Relaxed structures from a DFT study of the reaction N-H* + GaEt3 → N-GaEt2* + C2H6 (first ligand exchange) on β-Si3N4(0001) with 6.0 NH2 and 6.0 NH per nm²

They can include metastable forms and reference structures, such as a clean host or a free molecule. Learned potentials proposed many of the starting structures, and made any amorphous part.

A slab (C6GaH60N69Si45), relaxed in r2SCAN+rVV10 with the first 60 atoms held:
181
Lattice="13.1581 0 0 -6.5791 11.3953 0 0 0 25" pbc="T T F"
H 10.907 0.976 6
H 6.859 1.361 6
H 1.971 1.461 6
H 4.328 4.775 6
H 0.28 5.159 6
H 8.55 5.26 6
H -2.251 8.573 6
H 6.859 8.958 6
H 1.971 9.058 6
H 4.546 1.866 6.36
H -0.657 2.727 6.36
H 9.269 3.005 6.359
H -2.033 5.664 6.36
H 5.922 6.525 6.36
H 2.689 6.803 6.359
H 4.546 9.463 6.36
H -0.657 10.323 6.36
H -3.89 10.602 6.359
N 8.772 0 7.197
Si 10.487 0.212 7.197
Si 7.731 1.379 7.197
Si 1.52 2.207 7.197
N -0.203 2.392 7.197
N 4.609 2.426 7.197
N 8.752 2.779 7.197
N 2.193 3.798 7.197
Si 3.908 4.011 7.197
Si 1.152 5.177 7.197
Si 8.099 6.006 7.197
N -1.97 6.225 7.197
N 6.376 6.191 7.197
N 2.173 6.577 7.197
N -4.386 7.597 7.197
Si -2.672 7.809 7.197
Si 7.731 8.975 7.197
Si 1.52 9.804 7.197
N -0.203 9.989 7.197
N 4.609 10.023 7.197
N -4.406 10.375 7.197
N 4.386 0 8.649
N 10.985 1.02 8.649
N 1.97 1.372 8.649
N 6.783 1.406 8.649
Si 5.059 1.591 8.649
Si -1.152 2.42 8.649
Si 9.251 3.586 8.649
N -2.193 3.799 8.649
N 4.406 4.818 8.649
N 0.203 5.205 8.649
N 8.549 5.171 8.649
Si -1.52 5.389 8.649
Si 5.427 6.218 8.649
Si 2.672 7.384 8.649
N 4.386 7.597 8.649
N -2.173 8.617 8.649
N 1.97 8.969 8.649
N 6.782 9.003 8.649
Si 5.059 9.188 8.649
Si -1.152 10.017 8.649
Si -3.908 11.183 8.649
N 8.77 0 10.125
Si 10.49 0.205 10.101
Si 7.739 1.392 10.102
Si 1.506 2.208 10.102
N -0.219 2.392 10.094
N 4.618 2.411 10.096
N 8.759 2.794 10.095
N 2.193 3.798 10.129
Si 3.914 3.996 10.101
Si 1.158 5.187 10.102
Si 8.087 6.006 10.102
N -1.961 6.212 10.094
N 6.361 6.19 10.094
N 2.18 6.591 10.093
N -4.384 7.596 10.128
Si -2.664 7.797 10.101
Si 7.74 8.985 10.102
Si 1.506 9.806 10.097
N -0.219 9.985 10.098
N 4.612 10.01 10.1
N -4.398 10.389 10.095
Si 2.672 7.398 11.549
N 10.973 1.016 11.551
N 1.957 1.378 11.554
N 6.8 1.417 11.557
Si 5.081 1.586 11.559
Si -1.165 2.41 11.555
Si 9.246 3.603 11.557
N 4.409 4.797 11.554
N 0.216 5.221 11.556
N 8.529 5.175 11.556
Si -1.504 5.388 11.558
Si 5.416 6.2 11.552
N 4.389 7.592 11.647
N -2.17 8.598 11.556
N 1.959 8.976 11.554
N 6.798 9.004 11.559
Si 5.079 9.181 11.554
Si -1.162 10 11.562
Si -3.908 11.202 11.554
N -2.193 3.802 11.65
N -2.187 11.393 11.654
N -0.153 2.418 12.933
N 4.575 2.453 12.94
N 8.748 2.735 12.942
N 6.42 6.21 12.937
N -2.015 6.255 12.939
N 2.189 6.512 12.934
N 4.581 10.065 12.929
N -4.408 10.331 12.937
Si 10.489 0.239 13.027
Si 7.725 1.371 13.025
Si 1.541 2.207 13.02
Si 3.901 4.018 13.02
Si 1.143 5.154 13.019
Si 8.115 6.001 13.023
Si -2.688 7.824 13.021
Si 7.736 8.963 13.017
Si 1.539 9.836 13
N -0.154 10.003 12.953
N 8.784 0.008 13.168
N 2.195 3.797 13.177
N 8.764 7.591 13.174
H 4.172 1.822 13.631
H 9.497 2.702 13.632
H -0.497 3.086 13.623
H -2.415 5.621 13.629
H 2.969 6.412 13.586
H -3.649 10.278 13.617
H -0.493 10.689 13.628
H 6.026 6.81 13.654
H 4.863 9.596 13.782
H 1.67 7.942 14.258
N 10.934 1.118 14.431
N 6.736 1.272 14.429
N 2.111 1.388 14.427
N 4.328 4.929 14.422
N 0.149 5.099 14.428
N 8.67 5.183 14.434
N -2.277 8.745 14.412
H 2.995 8.82 14.439
N 1.978 8.903 14.442
N 6.763 8.973 14.46
H 1.835 0.43 14.582
H 11.902 1.362 14.573
H 6.071 2.005 14.621
H 8.361 4.238 14.603
H 5.303 5.092 14.62
H -0.511 5.85 14.57
H -1.309 8.958 14.59
H 6.497 9.879 14.825
H 7.139 8.418 15.217
H 10.472 0.849 15.289
H 7.191 0.942 15.268
H 2.096 1.927 15.281
H 3.813 4.713 15.264
H 0.643 4.885 15.283
H 8.692 5.729 15.283
H -2.752 8.493 15.267
H 4.512 7.762 15.636
H -1.021 10.718 16.029
H 2.385 6.579 16.362
H -0.686 8.227 16.549
H 8.858 0.231 16.559
Ga 1.757 9.072 16.566
H 3.761 10.678 16.605
C 4.299 7.541 16.688
H 4.87 6.634 16.928
C 2.801 7.405 16.957
C -0.92 10.335 17.048
C 2.746 10.746 17.018
C -0.157 9.011 17.102
H 4.734 8.357 17.274
H -1.933 10.261 17.461
H -0.401 11.109 17.622
H 2.635 7.125 18.003
H -0.132 8.65 18.138
C 2.822 10.93 18.537
H 9.964 0.425 18.837
H 3.301 10.071 19.015
H 1.824 11.017 18.976

A slab (C6GaH60N69Si45), relaxed in r2SCAN+rVV10 with the first 60 atoms held:
181
Lattice="13.1581 0 0 -6.5791 11.3953 0 0 0 25" pbc="T T F"
H 10.907 0.976 6
H 6.859 1.361 6
H 1.971 1.461 6
H 4.328 4.775 6
H 0.28 5.159 6
H 8.55 5.26 6
H -2.251 8.573 6
H 6.859 8.958 6
H 1.971 9.058 6
H 4.546 1.866 6.36
H -0.657 2.727 6.36
H 9.269 3.005 6.359
H -2.033 5.664 6.36
H 5.922 6.525 6.36
H 2.689 6.803 6.359
H 4.546 9.463 6.36
H -0.657 10.323 6.36
H -3.89 10.602 6.359
N 8.772 0 7.197
Si 10.487 0.212 7.197
Si 7.731 1.379 7.197
Si 1.52 2.207 7.197
N -0.203 2.392 7.197
N 4.609 2.426 7.197
N 8.752 2.779 7.197
N 2.193 3.798 7.197
Si 3.908 4.011 7.197
Si 1.152 5.177 7.197
Si 8.099 6.006 7.197
N -1.97 6.225 7.197
N 6.376 6.191 7.197
N 2.173 6.577 7.197
N -4.386 7.597 7.197
Si -2.672 7.809 7.197
Si 7.731 8.975 7.197
Si 1.52 9.804 7.197
N -0.203 9.989 7.197
N 4.609 10.023 7.197
N -4.406 10.375 7.197
N 4.386 0 8.649
N 10.985 1.02 8.649
N 1.97 1.372 8.649
N 6.783 1.406 8.649
Si 5.059 1.591 8.649
Si -1.152 2.42 8.649
Si 9.251 3.586 8.649
N -2.193 3.799 8.649
N 4.406 4.818 8.649
N 0.203 5.205 8.649
N 8.549 5.171 8.649
Si -1.52 5.389 8.649
Si 5.427 6.218 8.649
Si 2.672 7.384 8.649
N 4.386 7.597 8.649
N -2.173 8.617 8.649
N 1.97 8.969 8.649
N 6.782 9.003 8.649
Si 5.059 9.188 8.649
Si -1.152 10.017 8.649
Si -3.908 11.183 8.649
N 8.771 0 10.126
Si 10.49 0.206 10.101
Si 7.739 1.392 10.102
Si 1.506 2.208 10.102
N -0.219 2.392 10.093
N 4.617 2.41 10.096
N 8.759 2.794 10.095
N 2.192 3.799 10.128
Si 3.913 3.995 10.1
Si 1.157 5.188 10.102
Si 8.087 6.006 10.102
N -1.962 6.212 10.094
N 6.362 6.19 10.094
N 2.179 6.592 10.093
N -4.384 7.596 10.128
Si -2.664 7.798 10.101
Si 7.74 8.985 10.102
Si 1.508 9.806 10.098
N -0.218 9.984 10.099
N 4.612 10.01 10.1
N -4.398 10.388 10.096
N 10.973 1.018 11.548
N 1.959 1.377 11.553
N 6.799 1.416 11.556
Si 5.08 1.584 11.558
Si -1.166 2.412 11.553
Si 9.244 3.602 11.56
N 4.409 4.798 11.552
N 0.213 5.223 11.555
N 8.527 5.175 11.557
Si -1.507 5.389 11.558
Si 5.415 6.2 11.552
Si 2.671 7.398 11.55
N 4.389 7.592 11.647
N -2.169 8.598 11.557
N 1.965 8.979 11.555
N 6.797 9.004 11.559
Si 5.077 9.18 11.553
Si -1.157 9.998 11.566
Si -3.906 11.199 11.555
N -2.195 3.802 11.65
N -2.185 11.389 11.656
N -0.15 2.426 12.927
N 4.569 2.453 12.936
N 8.742 2.736 12.945
N 6.419 6.209 12.936
N -2.021 6.255 12.94
N 2.185 6.515 12.935
N 4.579 10.066 12.928
N -4.41 10.33 12.939
Si 10.492 0.243 13.025
Si 7.72 1.369 13.027
Si 1.543 2.209 13.017
Si 3.9 4.02 13.018
Si 1.141 5.155 13.018
Si 8.113 6.001 13.024
Si -2.69 7.826 13.02
Si 7.733 8.963 13.018
Si 1.55 9.836 13.005
N -0.145 9.997 12.956
N 8.787 0.013 13.173
N 2.195 3.8 13.174
N 8.762 7.591 13.174
H 4.161 1.823 13.625
H 9.494 2.7 13.633
H -0.489 3.1 13.613
H -2.433 5.62 13.623
H 2.965 6.414 13.588
H -3.65 10.273 13.619
H -0.486 10.683 13.632
H 6.02 6.802 13.657
H 4.883 9.61 13.78
H 1.685 7.96 14.296
N 10.961 1.129 14.414
N 6.709 1.261 14.414
N 2.109 1.389 14.425
N 4.327 4.927 14.42
N 0.14 5.092 14.421
N 8.67 5.185 14.436
N -2.277 8.751 14.41
H 3.034 8.814 14.404
N 2.02 8.917 14.448
H 11.932 1.379 14.523
H -0.537 5.83 14.545
N 6.755 8.973 14.463
H 1.836 0.43 14.573
H 6.038 1.993 14.59
H 8.362 4.24 14.609
H 5.3 5.085 14.629
H -1.302 8.954 14.572
H 6.512 9.883 14.833
H 7.135 8.414 15.215
H 7.14 0.93 15.265
H 10.525 0.876 15.287
H 2.081 1.925 15.281
H 3.799 4.724 15.257
H 0.628 4.898 15.285
H 8.699 5.733 15.284
H -2.719 8.455 15.269
H 4.491 7.549 15.812
H 8.796 0.969 16.315
H 2.192 6.559 16.275
H -0.566 9.981 16.265
H -0.767 7.411 16.429
H 4.013 10.547 16.445
Ga 1.862 9.114 16.588
C 4.163 7.285 16.825
C 2.638 7.301 16.953
C -0.057 9.39 17.034
H 4.61 6.309 17.05
C 3.145 10.551 17.116
C 9.155 0.566 17.268
C -0.8 8.077 17.296
H 4.621 8.01 17.502
H -1.857 8.224 17.554
H 9.88 1.29 17.658
H 8.299 0.576 17.948
H -0.094 10.012 17.937
H 2.35 6.987 17.963
H -0.345 7.528 18.124
H 3.545 10.225 18.085

A slab (C6GaH60N69Si45), relaxed in r2SCAN+rVV10 with the first 60 atoms held:
181
Lattice="13.1581 0 0 -6.5791 11.3953 0 0 0 25" pbc="T T F"
H 10.907 0.976 6
H 6.859 1.361 6
H 1.971 1.461 6
H 4.328 4.775 6
H 0.28 5.159 6
H 8.55 5.26 6
H -2.251 8.573 6
H 6.859 8.958 6
H 1.971 9.058 6
H 4.546 1.866 6.36
H -0.657 2.727 6.36
H 9.269 3.005 6.359
H -2.033 5.664 6.36
H 5.922 6.525 6.36
H 2.689 6.803 6.359
H 4.546 9.463 6.36
H -0.657 10.323 6.36
H -3.89 10.602 6.359
N 8.772 0 7.197
Si 10.487 0.212 7.197
Si 7.731 1.379 7.197
Si 1.52 2.207 7.197
N -0.203 2.392 7.197
N 4.609 2.426 7.197
N 8.752 2.779 7.197
N 2.193 3.798 7.197
Si 3.908 4.011 7.197
Si 1.152 5.177 7.197
Si 8.099 6.006 7.197
N -1.97 6.225 7.197
N 6.376 6.191 7.197
N 2.173 6.577 7.197
N -4.386 7.597 7.197
Si -2.672 7.809 7.197
Si 7.731 8.975 7.197
Si 1.52 9.804 7.197
N -0.203 9.989 7.197
N 4.609 10.023 7.197
N -4.406 10.375 7.197
N 4.386 0 8.649
N 10.985 1.02 8.649
N 1.97 1.372 8.649
N 6.783 1.406 8.649
Si 5.059 1.591 8.649
Si -1.152 2.42 8.649
Si 9.251 3.586 8.649
N -2.193 3.799 8.649
N 4.406 4.818 8.649
N 0.203 5.205 8.649
N 8.549 5.171 8.649
Si -1.52 5.389 8.649
Si 5.427 6.218 8.649
Si 2.672 7.384 8.649
N 4.386 7.597 8.649
N -2.173 8.617 8.649
N 1.97 8.969 8.649
N 6.782 9.003 8.649
Si 5.059 9.188 8.649
Si -1.152 10.017 8.649
Si -3.908 11.183 8.649
N 8.77 -0.001 10.129
Si 10.49 0.205 10.102
Si 7.738 1.392 10.102
Si 1.506 2.208 10.102
N -0.219 2.39 10.094
N 4.619 2.412 10.095
N 8.761 2.792 10.093
N 2.192 3.799 10.128
Si 3.914 3.996 10.1
Si 1.159 5.189 10.102
Si 8.087 6.006 10.101
N -1.96 6.212 10.094
N 6.361 6.19 10.093
N 2.18 6.594 10.096
N -4.385 7.596 10.127
Si -2.665 7.796 10.101
Si 7.74 8.985 10.101
Si 1.506 9.805 10.101
N -0.22 9.985 10.097
N 4.612 10.01 10.099
N -4.4 10.389 10.095
N 4.387 -0.001 11.649
N 10.976 1.01 11.554
N 1.955 1.379 11.555
N 6.801 1.419 11.557
Si 5.081 1.586 11.558
Si -1.164 2.408 11.556
Si 9.25 3.603 11.554
N -2.19 3.8 11.645
N 4.409 4.8 11.553
N 0.218 5.225 11.556
N 8.53 5.174 11.554
Si -1.502 5.386 11.555
Si 5.416 6.201 11.552
Si 2.669 7.401 11.556
N 4.388 7.593 11.648
N -2.172 8.597 11.557
N 1.953 8.977 11.564
N 6.798 9.005 11.557
Si 5.078 9.179 11.551
Si -1.169 10.001 11.557
Si -3.911 11.203 11.555
N -0.154 2.421 12.934
N 4.57 2.453 12.936
N 8.757 2.731 12.936
N 6.422 6.211 12.934
N -2.017 6.25 12.935
N 2.184 6.524 12.947
N -0.166 10.011 12.944
N 4.574 10.061 12.925
N -4.409 10.329 12.937
Si 10.485 0.235 13.029
Si 7.725 1.375 13.028
Si 1.541 2.211 13.021
Si 3.902 4.02 13.017
Si 1.143 5.158 13.022
Si 8.117 6 13.021
Si -2.685 7.82 13.022
Si 7.733 8.96 13.015
Si 1.523 9.838 13.009
N 8.779 0.006 13.18
N 2.197 3.802 13.176
N 8.766 7.591 13.175
H 4.17 1.822 13.631
H 9.501 2.704 13.632
H -0.494 3.093 13.621
H -2.421 5.617 13.623
H 2.968 6.423 13.594
H 6.04 6.827 13.645
H -3.652 10.282 13.62
H -0.515 10.678 13.631
H 4.748 9.542 13.775
H 1.591 7.968 14.333
N 10.944 1.109 14.434
N 6.74 1.302 14.427
N 2.106 1.391 14.429
N 4.344 4.926 14.421
N 0.141 5.088 14.423
N 8.672 5.179 14.431
N -2.267 8.718 14.426
H -0.532 5.83 14.548
N 1.869 8.94 14.502
N 6.753 8.948 14.455
H 1.819 0.437 14.582
H 11.917 1.345 14.558
H 6.065 2.024 14.619
H 8.363 4.233 14.599
H 5.328 5.072 14.592
H -1.3 8.922 14.626
H 2.875 8.884 14.653
H 6.419 9.846 14.781
H 7.196 8.472 15.23
H 10.508 0.818 15.298
H 7.147 0.916 15.265
H 2.072 1.932 15.282
H 3.863 4.654 15.268
H 0.646 4.919 15.283
H 8.693 5.724 15.28
H -2.767 8.482 15.27
H -0.973 10.603 15.785
H 2.712 6.588 15.945
H 4.399 9.507 15.946
Ga 1.252 9.361 16.541
H 9.302 0.025 16.58
H 0.251 7.018 16.571
C -0.472 10.371 16.726
C 2.334 6.588 16.972
C 4.213 9.883 16.959
C 1.088 7.459 17.128
C 2.812 10.467 17.12
H 2.16 5.538 17.247
H 5.012 10.605 17.17
H -0.222 11.347 17.163
H -1.678 8.64 17.303
H 3.151 6.944 17.604
H 4.365 9.034 17.628
C -1.443 9.645 17.663
H -2.39 10.182 17.786
H 0.766 7.456 18.175
H 2.646 10.731 18.171
H -1.016 9.516 18.661

A slab (C6GaH60N69Si45), relaxed in r2SCAN+rVV10 with the first 60 atoms held:
181
Lattice="13.1581 0 0 -6.5791 11.3953 0 0 0 25" pbc="T T F"
H 10.907 0.976 6
H 6.859 1.361 6
H 1.971 1.461 6
H 4.328 4.775 6
H 0.28 5.159 6
H 8.55 5.26 6
H -2.251 8.573 6
H 6.859 8.958 6
H 1.971 9.058 6
H 4.546 1.866 6.36
H -0.657 2.727 6.36
H 9.268 3.005 6.359
H -2.033 5.664 6.36
H 5.922 6.525 6.36
H 2.69 6.803 6.359
H 4.546 9.463 6.36
H -0.657 10.323 6.36
H -3.89 10.602 6.359
N 8.772 0 7.197
Si 10.487 0.212 7.197
Si 7.731 1.378 7.197
Si 1.52 2.207 7.197
N -0.203 2.392 7.197
N 4.609 2.426 7.197
N 8.752 2.779 7.197
N 2.193 3.798 7.197
Si 3.908 4.011 7.197
Si 1.152 5.177 7.197
Si 8.099 6.006 7.197
N -1.97 6.225 7.197
N 6.376 6.19 7.197
N 2.173 6.577 7.197
N -4.386 7.597 7.197
Si -2.672 7.809 7.197
Si 7.731 8.975 7.197
Si 1.52 9.804 7.197
N -0.203 9.989 7.197
N 4.609 10.023 7.197
N -4.406 10.375 7.197
N 4.386 0 8.649
N 10.985 1.02 8.649
N 1.97 1.372 8.649
N 6.782 1.406 8.649
Si 5.059 1.591 8.649
Si -1.152 2.42 8.649
Si 9.251 3.586 8.649
N -2.193 3.798 8.649
N 4.406 4.818 8.649
N 0.203 5.205 8.649
N 8.549 5.171 8.649
Si -1.52 5.39 8.649
Si 5.427 6.218 8.649
Si 2.672 7.384 8.649
N 4.386 7.597 8.649
N -2.173 8.617 8.649
N 1.97 8.969 8.649
N 6.782 9.003 8.649
Si 5.059 9.188 8.649
Si -1.152 10.017 8.649
Si -3.908 11.183 8.649
N 8.77 0 10.124
Si 10.49 0.206 10.101
Si 7.738 1.392 10.103
Si 1.506 2.208 10.102
N -0.218 2.393 10.093
N 4.618 2.41 10.097
N 8.758 2.794 10.096
N 2.192 3.799 10.129
Si 3.914 3.996 10.102
Si 1.158 5.188 10.102
Si 8.086 6.006 10.102
N -1.962 6.212 10.094
N 6.361 6.19 10.095
N 2.18 6.591 10.093
N -4.385 7.596 10.128
Si -2.664 7.797 10.101
Si 7.74 8.985 10.103
Si 1.507 9.807 10.097
N -0.218 9.985 10.099
N 4.612 10.01 10.1
N -4.398 10.389 10.096
N 10.975 1.017 11.548
N 1.959 1.378 11.554
N 6.8 1.416 11.559
Si 5.081 1.586 11.561
Si -1.165 2.412 11.554
Si 9.245 3.602 11.559
N 4.409 4.798 11.555
N 0.215 5.223 11.556
N 8.528 5.175 11.557
Si -1.506 5.388 11.558
Si 5.416 6.2 11.553
Si 2.671 7.398 11.551
N 4.389 7.592 11.648
N -2.171 8.599 11.555
N 1.962 8.977 11.553
N 6.797 9.004 11.559
Si 5.077 9.181 11.554
Si -1.16 10 11.564
Si -3.908 11.201 11.556
N -2.194 3.802 11.65
N -2.187 11.392 11.656
N -0.15 2.425 12.928
N 4.578 2.455 12.943
N 8.744 2.736 12.945
N 6.419 6.208 12.938
N -2.018 6.256 12.939
N 2.185 6.516 12.936
N 4.58 10.066 12.929
N -4.411 10.331 12.938
Si 10.492 0.243 13.025
Si 7.724 1.369 13.029
Si 1.543 2.209 13.019
Si 3.903 4.021 13.022
Si 1.143 5.155 13.018
Si 8.114 6.001 13.023
Si -2.691 7.826 13.018
Si 7.732 8.963 13.017
Si 1.544 9.837 12.999
N -0.15 10 12.953
N 8.787 0.009 13.166
N 2.197 3.8 13.176
N 8.762 7.591 13.172
H 4.176 1.825 13.636
H 9.495 2.701 13.634
H -0.491 3.097 13.615
H -2.427 5.622 13.624
H 2.963 6.419 13.591
H -3.652 10.275 13.619
H -0.491 10.678 13.635
H 6.027 6.812 13.654
H 4.851 9.594 13.782
H 1.648 7.96 14.299
N 10.947 1.132 14.417
N 6.738 1.258 14.436
N 2.11 1.389 14.427
N 4.324 4.933 14.425
N 0.145 5.094 14.424
N 8.675 5.186 14.435
N -2.278 8.75 14.407
H 2.998 8.807 14.442
N 1.984 8.916 14.45
H 11.917 1.381 14.534
N 6.755 8.965 14.461
H 1.832 0.431 14.576
H 6.077 1.991 14.639
H 8.366 4.241 14.609
H 5.299 5.095 14.627
H -0.531 5.832 14.554
H -1.303 8.949 14.572
H 6.486 9.872 14.821
H 7.153 8.427 15.219
H 7.198 0.917 15.269
H 10.515 0.853 15.287
H 2.081 1.926 15.282
H 3.808 4.709 15.264
H 0.632 4.892 15.286
H 8.704 5.735 15.282
H -2.724 8.457 15.265
H 4.399 7.658 15.778
H -0.721 9.976 16.252
H 9.06 0.322 16.542
H 2.161 6.671 16.485
H -0.828 7.394 16.454
H 3.891 10.659 16.544
Ga 1.75 9.22 16.555
C 4.138 7.492 16.83
C -0.177 9.407 17.013
C 2.894 10.799 16.979
H 4.623 6.551 17.12
C 2.625 7.488 17.056
C -0.869 8.075 17.31
H 4.621 8.29 17.402
H -1.926 8.19 17.582
H -0.213 10.039 17.909
H 2.411 7.266 18.108
H -0.382 7.558 18.14
C 3.016 10.963 18.497
H 10.228 0.412 18.79
H 3.441 10.067 18.958
H 2.037 11.12 18.958

A slab (C4GaH54N69Si45), relaxed in r2SCAN+rVV10 with the first 60 atoms held:
173
Lattice="13.1581 0 0 -6.5791 11.3953 0 0 0 25" pbc="T T F"
H 10.907 0.976 6
H 6.859 1.361 6
H 1.971 1.461 6
H 4.328 4.775 6
H 0.28 5.159 6
H 8.55 5.26 6
H -2.251 8.573 6
H 6.859 8.958 6
H 1.971 9.058 6
H 4.546 1.866 6.36
H -0.657 2.727 6.36
H 9.269 3.005 6.359
H -2.033 5.664 6.36
H 5.922 6.525 6.36
H 2.689 6.803 6.359
H 4.546 9.463 6.36
H -0.657 10.323 6.36
H -3.89 10.602 6.359
N 8.772 0 7.197
Si 10.487 0.212 7.197
Si 7.731 1.379 7.197
Si 1.52 2.207 7.197
N -0.203 2.392 7.197
N 4.609 2.426 7.197
N 8.752 2.779 7.197
N 2.193 3.798 7.197
Si 3.908 4.011 7.197
Si 1.152 5.177 7.197
Si 8.099 6.006 7.197
N -1.97 6.225 7.197
N 6.376 6.191 7.197
N 2.173 6.577 7.197
N -4.386 7.597 7.197
Si -2.672 7.809 7.197
Si 7.731 8.975 7.197
Si 1.52 9.804 7.197
N -0.203 9.989 7.197
N 4.609 10.023 7.197
N -4.406 10.375 7.197
N 4.386 0 8.649
N 10.985 1.02 8.649
N 1.97 1.372 8.649
N 6.783 1.406 8.649
Si 5.059 1.591 8.649
Si -1.152 2.42 8.649
Si 9.251 3.586 8.649
N -2.193 3.799 8.649
N 4.406 4.818 8.649
N 0.203 5.205 8.649
N 8.549 5.171 8.649
Si -1.52 5.389 8.649
Si 5.427 6.218 8.649
Si 2.672 7.384 8.649
N 4.386 7.597 8.649
N -2.173 8.617 8.649
N 1.97 8.969 8.649
N 6.782 9.003 8.649
Si 5.059 9.188 8.649
Si -1.152 10.017 8.649
Si -3.908 11.183 8.649
Si 10.492 0.2 10.103
Si 7.739 1.389 10.102
Si 1.505 2.208 10.102
N -0.22 2.391 10.094
N 4.615 2.413 10.092
N 8.762 2.791 10.094
N 2.192 3.799 10.133
Si 3.914 3.998 10.101
Si 1.159 5.19 10.101
Si 8.087 6.006 10.102
N -1.961 6.212 10.094
N 6.362 6.19 10.094
N 2.181 6.591 10.092
N -4.385 7.598 10.134
Si -2.664 7.798 10.103
Si 7.737 8.987 10.102
Si 1.505 9.8 10.11
N -0.219 9.988 10.095
N 4.616 10.009 10.095
N -4.4 10.388 10.094
N 2.193 11.392 10.135
N 4.383 0.001 11.64
N 10.991 0.998 11.56
N 1.948 1.374 11.556
N 6.795 1.426 11.554
Si 5.075 1.585 11.551
Si -1.164 2.406 11.556
Si 9.248 3.601 11.556
N -2.192 3.798 11.646
N 4.416 4.796 11.556
N 0.217 5.225 11.557
N 8.531 5.174 11.556
Si -1.505 5.385 11.556
Si 5.419 6.204 11.554
Si 2.67 7.4 11.551
N 4.388 7.594 11.644
N -2.165 8.6 11.559
N 1.94 8.968 11.572
N 6.794 9.018 11.558
Si 5.073 9.182 11.556
Si -1.164 10.01 11.556
Si -3.913 11.198 11.554
N -0.155 2.43 12.934
N 4.554 2.444 12.933
N 8.759 2.724 12.938
N -2.023 6.248 12.937
N 6.423 6.22 12.937
N 2.216 6.49 12.929
N -0.166 10.05 12.938
N 4.544 10.04 12.936
N -4.402 10.32 12.937
Si 10.471 0.225 13.024
Si 7.72 1.368 13.02
Si 1.537 2.205 13.019
Si 3.899 4.016 13.015
Si 1.147 5.152 13.016
Si 8.118 6.006 13.02
Si -2.681 7.823 13.02
Si 7.725 8.96 13.019
Si 1.526 9.81 13.049
N 8.767 0.006 13.197
N 2.195 3.792 13.186
N -4.386 7.597 13.187
H 4.135 1.81 13.612
H 9.514 2.679 13.622
H -0.492 3.111 13.614
H -2.442 5.614 13.617
H 3.014 6.363 13.556
H 6.084 6.899 13.618
H 4.153 9.409 13.633
H -3.645 10.275 13.618
H -0.504 10.744 13.605
H 2.007 7.91 14.165
N 10.953 1.12 14.42
N 6.7 1.322 14.412
N 2.094 1.37 14.426
N 4.339 4.925 14.419
N 0.14 5.097 14.416
N 8.677 5.174 14.428
N -2.228 8.725 14.425
N 1.987 8.898 14.43
N 6.72 8.897 14.427
H 11.936 1.344 14.492
H 6.028 2.07 14.51
H -0.53 5.845 14.528
H -1.25 8.963 14.518
H 1.782 0.418 14.559
H 8.369 4.222 14.562
H 5.318 5.136 14.551
H 6.066 9.655 14.559
H 10.594 0.765 15.294
H 7.18 1.14 15.281
H 2.031 1.904 15.281
H 3.905 4.615 15.277
H 0.63 4.913 15.28
H 8.617 5.708 15.283
H -2.62 8.39 15.294
H 7.22 8.69 15.281
H 8.878 0.66 16.243
Ga 1.606 8.955 16.219
H 2.129 6.479 16.364
H 0.091 10.922 16.714
H -0.354 6.665 16.917
C 1.76 7.198 17.101
C 8.625 0.301 17.242
C 1.015 10.566 17.183
C 0.418 6.744 17.688
H 2.979 11.374 17.712
H 8.261 1.162 17.812
H 2.512 7.249 17.894
H 0.485 5.766 18.175
H 0.742 10.257 18.196
H 0.049 7.449 18.437
